Relaxed crystal structures

SbF5 (I4/m), relaxed in r2SCAN:
{"group": "I4/m", "cell": {"a": 6.469, "c": 4.058}, "sites": [["Sb", "2a", 0, 0, 0], ["F", "2b", 0, 0, 0.5], ["F", "8h", 0.2729, 0.0886, 0]]}

Rb3BrF2 (P-3m1), relaxed in r2SCAN:
{"group": "P-3m1", "cell": {"a": 4.258, "c": 10.526}, "sites": [["Rb", "1a", 0, 0, 0], ["F", "2d", "1/3", "2/3", 0.142], ["Rb", "2d", "1/3", "2/3", 0.715], ["Br", "1b", 0, 0, 0.5]]}

Rb3BrF2 (Immm), relaxed in r2SCAN:
{"group": "Immm", "cell": {"a": 4.494, "b": 5.55, "c": 14.211}, "sites": [["Rb", "2a", 0, 0, 0], ["Br", "2c", 0.5, 0.5, 0], ["F", "4i", 0, 0, 0.1901], ["Rb", "4j", 0.5, 0, 0.2994]]}

Rb4BrF3 (R-3m), relaxed in r2SCAN:
{"group": "R-3m", "cell": {"a": 4.19, "c": 41.314}, "sites": [["Br", "3a", 0, 0, 0], ["Rb", "6c", 0, 0, 0.1298], ["F", "6c", 0, 0, 0.2406], ["Rb", "6c", 0, 0, 0.3888], ["F", "3b", 0, 0, 0.5]]}

Rb5BrF4 (R-3m), relaxed in r2SCAN:
{"group": "R-3m", "cell": {"a": 4.15, "c": 51.052}, "sites": [["Br", "3a", 0, 0, 0], ["Rb", "6c", 0, 0, 0.1061], ["F", "6c", 0, 0, 0.1969], ["Rb", "6c", 0, 0, 0.2881], ["F", "6c", 0, 0, 0.409], ["Rb", "3b", 0, 0, 0.5]]}

RbF (F-43m), relaxed in r2SCAN:
{"group": "F-43m", "cell": {"a": 6.208}, "sites": [["Rb", "4a", 0, 0, 0], ["F", "4c", 0.25, 0.25, 0.25]]}
